Relaxed crystal structures

CsAl3Si (Pnma), relaxed in r2SCAN:
{"group": "Pnma", "cell": {"a": 8.019, "b": 6.412, "c": 11.453}, "sites": [["Cs", "4c", 0.0663, 0.25, 0.1205], ["Al", "4c", 0.0971, 0.25, 0.6454], ["Si", "4c", 0.2729, 0.25, 0.8248], ["Al", "8d", 0.1125, 0.0543, 0.4238]]}

Ba2MgP2 (Pnma), relaxed in r2SCAN:
{"group": "Pnma", "cell": {"a": 7.846, "b": 8.359, "c": 9.502}, "sites": [["Ba", "8d", 0.2831, -0.0194, 0.1247], ["Mg", "4c", 0.9397, 0.25, 0.1249], ["P", "4c", 0.6159, 0.25, 0.1531], ["P", "4c", 0.5683, 0.25, 0.609]]}

La2PtP2 (Pnma), relaxed in r2SCAN:
{"group": "Pnma", "cell": {"a": 7.354, "b": 7.767, "c": 8.516}, "sites": [["La", "8d", 0.254, -0.0031, 0.1249], ["Pt", "4c", 0.9171, 0.25, 0.1296], ["P", "4c", 0.5862, 0.25, 0.125], ["P", "4c", 0.5842, 0.25, 0.6215]]}

NaSiB3 (Pnma), relaxed in r2SCAN:
{"group": "Pnma", "cell": {"a": 5.931, "b": 4.646, "c": 8.625}, "sites": [["Na", "4c", 0.0808, 0.25, 0.1313], ["B", "4c", 0.0882, 0.25, 0.6117], ["Si", "4c", 0.239, 0.25, 0.8243], ["B", "8d", 0.0927, 0.0693, 0.4277]]}

CaB4 (Pnma), relaxed in r2SCANh:
{"group": "Pnma", "cell": {"a": 5.478, "b": 4.375, "c": 8.192}, "sites": [["Ca", "4c", 0.0798, 0.25, 0.1352], ["B", "4c", 0.0921, 0.25, 0.6343], ["B", "4c", 0.264, 0.25, 0.8256], ["B", "8d", 0.1129, 0.0579, 0.4281]]}
